Relaxed surfaces of Ni4PtPdIr2O16 (Cmm2)

Miller indices refer to the conventional cell with roughly a = 6.2 Å, b = 6.4 Å, c = 12.2 Å. A slab's termination, or an adsorbate's site, needn't be the most stable one. Unless it was free, the lattice is the bulk crystal's, which may come from another functional.

A (010) slab (6 Ir, 12 Ni, 48 O, 3 Pd and 3 Pt atoms, net moment 14.6 μB), relaxed in RPBE:
72
Lattice="6.325 0 0 0 12.3762 0 0 0 23.362" pbc="T T F"
O 0 1.592 7.099
O 0 4.651 7.139
O 0 7.66 7.093
O 0 10.841 7.073
O 2.028 9.277 8.139
O 4.297 9.277 8.139
O 2 12.364 8.229
O 4.325 12.364 8.229
Ir 0 3.083 8.338
O 1.935 3.087 8.312
O 4.39 3.087 8.312
Ir 0 6.214 8.341
O 1.939 6.207 8.315
O 4.386 6.207 8.315
Pd 0 9.279 8.331
Pt 0 12.358 8.327
Ni 3.163 1.516 8.478
Ni 3.163 4.647 8.498
Ni 3.163 7.782 8.487
Ni 3.163 10.796 8.465
O 0 1.557 9.593
O 0 4.651 9.593
O 0 7.709 9.612
O 0 10.826 9.609
O 3.163 1.566 10.431
O 3.163 4.646 10.445
O 3.163 7.715 10.415
O 3.163 10.829 10.394
Ni 0 1.539 11.681
O 1.26 3.094 11.681
Ir 3.163 3.089 11.681
O 5.065 3.094 11.681
Ni 0 4.646 11.681
O 1.259 6.197 11.681
Ir 3.163 6.211 11.681
O 5.066 6.197 11.681
Ni 0 7.748 11.681
O 1.173 9.288 11.681
Pd 3.163 9.289 11.681
O 5.152 9.288 11.681
Ni 0 10.819 11.681
O 1.197 12.36 11.681
Pt 3.163 12.357 11.681
O 5.128 12.36 11.681
O 3.163 1.566 12.931
O 3.163 4.646 12.917
O 3.163 7.715 12.947
O 3.163 10.829 12.968
O 0 7.709 13.75
O 0 1.557 13.769
O 0 4.651 13.769
O 0 10.826 13.753
Ni 3.163 1.516 14.885
Ni 3.163 4.647 14.864
Ni 3.163 7.782 14.875
Ni 3.163 10.796 14.897
Ir 0 3.083 15.024
O 1.935 3.087 15.05
O 4.39 3.087 15.05
Ir 0 6.214 15.021
O 1.939 6.207 15.047
O 4.386 6.207 15.047
Pd 0 9.279 15.031
Pt 0 12.358 15.035
O 2 12.364 15.133
O 4.325 12.364 15.133
O 2.028 9.277 15.223
O 4.297 9.277 15.223
O 0 4.651 16.223
O 0 1.592 16.263
O 0 7.66 16.269
O 0 10.841 16.289

A (010) slab with OH added as an adsorbate (1 H, 6 Ir, 12 Ni, 49 O, 3 Pd and 3 Pt atoms, net moment 13 μB), relaxed in RPBE with the first 44 atoms held:
74
Lattice="6.325 0 0 0 12.3762 0 0 0 23.362" pbc="T T F"
O 0 1.592 5.849
O 0 7.66 5.843
O 0 10.841 5.823
O 0 4.651 5.889
O 2.028 9.277 6.889
O 4.297 9.277 6.889
O 2 12.364 6.979
O 4.325 12.364 6.979
Ir 0 3.083 7.088
O 1.935 3.087 7.062
O 4.39 3.087 7.062
Ir 0 6.214 7.091
O 1.939 6.207 7.065
O 4.386 6.207 7.065
Pd 0 9.279 7.081
Pt 0 12.358 7.077
Ni 3.163 1.516 7.228
Ni 3.163 4.647 7.248
Ni 3.163 7.782 7.237
Ni 3.163 10.796 7.215
O 0 1.557 8.343
O 0 4.651 8.343
O 0 7.709 8.362
O 0 10.826 8.359
O 3.163 10.829 9.144
O 3.163 1.566 9.181
O 3.163 4.646 9.195
O 3.163 7.715 9.165
Ni 0 1.539 10.431
O 1.26 3.094 10.431
Ir 3.163 3.089 10.431
O 5.065 3.094 10.431
Ni 0 4.646 10.431
O 1.259 6.197 10.431
Ir 3.163 6.211 10.431
O 5.066 6.197 10.431
Ni 0 7.748 10.431
O 1.173 9.288 10.431
Pd 3.163 9.289 10.431
O 5.152 9.288 10.431
Ni 0 10.819 10.431
O 1.197 12.36 10.431
Pt 3.163 12.357 10.431
O 5.128 12.36 10.431
O 3.162 1.555 11.667
O 3.162 4.649 11.701
O 3.163 7.726 11.68
O 3.163 10.83 11.719
O 6.321 1.53 12.494
O 0.001 4.655 12.486
O 0.007 7.733 12.478
O 0.001 10.825 12.498
Ni 3.162 1.504 13.603
Ni 3.165 7.811 13.59
Ni 3.163 10.806 13.647
O 1.913 3.058 13.675
O 4.406 3.063 13.676
Ir 6.324 3.082 13.744
Ni 3.16 4.655 13.671
O 1.934 6.234 13.705
O 4.396 6.238 13.695
Ir 6.323 6.212 13.74
Pd 0.002 9.281 13.774
Pt -0.001 12.357 13.775
O 2 12.364 13.895
O 4.325 12.364 13.895
O 2.028 9.287 13.971
O 4.301 9.287 13.969
O 0.004 4.647 14.938
O 6.321 1.613 14.991
O 0.002 7.642 15.001
O 0 10.844 15.037
O 3.167 4.559 15.49
H 3.034 5.461 15.841

A (010) slab with OH added as an adsorbate (1 H, 6 Ir, 12 Ni, 49 O, 3 Pd and 3 Pt atoms, net moment 13.6 μB), relaxed in RPBE with the first 44 atoms held:
74
Lattice="6.325 0 0 0 12.3762 0 0 0 23.362" pbc="T T F"
O 0 1.592 5.849
O 0 7.66 5.843
O 0 10.841 5.823
O 0 4.651 5.889
O 2.028 9.277 6.889
O 4.297 9.277 6.889
O 2 12.364 6.979
O 4.325 12.364 6.979
Ir 0 3.083 7.088
O 1.935 3.087 7.062
O 4.39 3.087 7.062
Ir 0 6.214 7.091
O 1.939 6.207 7.065
O 4.386 6.207 7.065
Pd 0 9.279 7.081
Pt 0 12.358 7.077
Ni 3.163 1.516 7.228
Ni 3.163 4.647 7.248
Ni 3.163 7.782 7.237
Ni 3.163 10.796 7.215
O 0 1.557 8.343
O 0 4.651 8.343
O 0 7.709 8.362
O 0 10.826 8.359
O 3.163 10.829 9.144
O 3.163 1.566 9.181
O 3.163 4.646 9.195
O 3.163 7.715 9.165
Ni 0 1.539 10.431
O 1.26 3.094 10.431
Ir 3.163 3.089 10.431
O 5.065 3.094 10.431
Ni 0 4.646 10.431
O 1.259 6.197 10.431
Ir 3.163 6.211 10.431
O 5.066 6.197 10.431
Ni 0 7.748 10.431
O 1.173 9.288 10.431
Pd 3.163 9.289 10.431
O 5.152 9.288 10.431
Ni 0 10.819 10.431
O 1.197 12.36 10.431
Pt 3.163 12.357 10.431
O 5.128 12.36 10.431
O 3.161 1.562 11.686
O 3.163 4.646 11.665
O 3.155 7.716 11.7
O 3.148 10.83 11.719
O 0.023 1.552 12.508
O 0.018 4.647 12.504
O 0.015 7.718 12.5
O 0.004 10.829 12.552
Ni 3.189 1.502 13.643
Ni 3.18 4.636 13.609
Ni 3.167 7.77 13.635
Ni 3.188 10.806 13.627
Pt 0.03 0.013 13.798
Ir 0.023 3.087 13.764
O 1.957 3.082 13.79
O 4.411 3.08 13.782
Ir 0.013 6.195 13.766
O 1.95 6.195 13.797
O 4.401 6.19 13.782
Pd 6.317 9.233 13.793
O 4.352 12.365 13.941
O 2.018 9.288 14.028
O 4.298 9.259 13.956
O 2.027 12.359 13.957
O 0.023 1.607 15.014
O 0.012 4.638 14.966
O 0.002 7.639 15.025
O 6.214 10.804 15.204
H 1.602 10.221 15.798
O 0.878 10.737 16.234

A (010) slab with O2H added as an adsorbate (1 H, 6 Ir, 12 Ni, 50 O, 3 Pd and 3 Pt atoms, net moment 13.3 μB), relaxed in RPBE with the first 44 atoms held:
75
Lattice="6.325 0 0 0 12.3762 0 0 0 23.362" pbc="T T F"
O 0 1.592 5.849
O 0 7.66 5.843
O 0 10.841 5.823
O 0 4.651 5.889
O 2.028 9.277 6.889
O 4.297 9.277 6.889
O 2 12.364 6.979
O 4.325 12.364 6.979
Ir 0 3.083 7.088
O 1.935 3.087 7.062
O 4.39 3.087 7.062
Ir 0 6.214 7.091
O 1.939 6.207 7.065
O 4.386 6.207 7.065
Pd 0 9.279 7.081
Pt 0 12.358 7.077
Ni 3.163 1.516 7.228
Ni 3.163 4.647 7.248
Ni 3.163 7.782 7.237
Ni 3.163 10.796 7.215
O 0 1.557 8.343
O 0 4.651 8.343
O 0 7.709 8.362
O 0 10.826 8.359
O 3.163 10.829 9.144
O 3.163 1.566 9.181
O 3.163 4.646 9.195
O 3.163 7.715 9.165
Ni 0 1.539 10.431
O 1.26 3.094 10.431
Ir 3.163 3.089 10.431
O 5.065 3.094 10.431
Ni 0 4.646 10.431
O 1.259 6.197 10.431
Ir 3.163 6.211 10.431
O 5.066 6.197 10.431
Ni 0 7.748 10.431
O 1.173 9.288 10.431
Pd 3.163 9.289 10.431
O 5.152 9.288 10.431
Ni 0 10.819 10.431
O 1.197 12.36 10.431
Pt 3.163 12.357 10.431
O 5.128 12.36 10.431
O 3.145 1.565 11.689
O 3.164 4.648 11.668
O 3.166 7.712 11.699
O 3.123 10.828 11.719
O 0.005 1.563 12.531
O 0.045 4.652 12.52
O 0.05 7.705 12.5
O 0.02 10.827 12.516
Ni 3.226 1.594 13.604
Ni 3.203 4.659 13.609
Ni 3.21 7.74 13.628
Ni 3.231 10.703 13.608
Ir 0.043 3.096 13.778
O 4.43 3.134 13.825
Ir 0.043 6.214 13.771
O 1.984 6.2 13.819
O 4.426 6.203 13.793
Pd 0.052 9.27 13.79
Pt 6.227 12.357 13.799
O 1.979 3.109 13.857
O 4.293 12.354 13.871
O 2.084 9.238 13.993
O 4.36 9.225 13.959
O 1.966 12.349 14.032
O 6.313 1.593 15.027
O 0.03 4.663 14.98
O 0.041 7.656 15.025
H 2.001 12.314 15.01
O 6.315 10.835 15.058
O 3.239 1.324 17.309
O 3.299 2.357 17.962

A (010) slab with O2H added as an adsorbate (1 H, 6 Ir, 12 Ni, 50 O, 3 Pd and 3 Pt atoms, net moment 13.8 μB), relaxed in RPBE with the first 44 atoms held:
75
Lattice="6.325 0 0 0 12.3762 0 0 0 23.362" pbc="T T F"
O 0 1.592 5.849
O 0 7.66 5.843
O 0 10.841 5.823
O 0 4.651 5.889
O 2.028 9.277 6.889
O 4.297 9.277 6.889
O 2 12.364 6.979
O 4.325 12.364 6.979
Ir 0 3.083 7.088
O 1.935 3.087 7.062
O 4.39 3.087 7.062
Ir 0 6.214 7.091
O 1.939 6.207 7.065
O 4.386 6.207 7.065
Pd 0 9.279 7.081
Pt 0 12.358 7.077
Ni 3.163 1.516 7.228
Ni 3.163 4.647 7.248
Ni 3.163 7.782 7.237
Ni 3.163 10.796 7.215
O 0 1.557 8.343
O 0 4.651 8.343
O 0 7.709 8.362
O 0 10.826 8.359
O 3.163 10.829 9.144
O 3.163 1.566 9.181
O 3.163 4.646 9.195
O 3.163 7.715 9.165
Ni 0 1.539 10.431
O 1.26 3.094 10.431
Ir 3.163 3.089 10.431
O 5.065 3.094 10.431
Ni 0 4.646 10.431
O 1.259 6.197 10.431
Ir 3.163 6.211 10.431
O 5.066 6.197 10.431
Ni 0 7.748 10.431
O 1.173 9.288 10.431
Pd 3.163 9.289 10.431
O 5.152 9.288 10.431
Ni 0 10.819 10.431
O 1.197 12.36 10.431
Pt 3.163 12.357 10.431
O 5.128 12.36 10.431
O 3.164 1.563 11.684
O 3.162 4.645 11.666
O 3.164 7.714 11.698
O 3.165 10.83 11.721
O 6.32 1.558 12.504
O 6.321 4.646 12.51
O 6.319 7.724 12.512
O 0.009 10.825 12.547
Ni 3.165 1.499 13.637
Ni 3.158 4.635 13.61
Ni 3.161 7.769 13.629
Ni 3.162 10.789 13.638
Pt 0.004 0.016 13.785
O 1.932 3.079 13.794
O 4.385 3.08 13.795
Ir 6.321 3.091 13.766
O 1.933 6.195 13.791
O 4.384 6.195 13.794
Ir 6.321 6.198 13.774
Pd 6.322 9.233 13.808
O 2.007 12.369 13.932
O 4.329 12.36 13.939
O 2.027 9.254 13.973
O 4.297 9.262 13.986
O 6.317 1.598 15.021
O 6.323 4.638 14.971
O 6.323 7.639 15.035
O 0.153 10.85 15.181
O 5.461 10.903 16.258
H 5.978 0.092 17.17
O 6.102 11.51 17.364
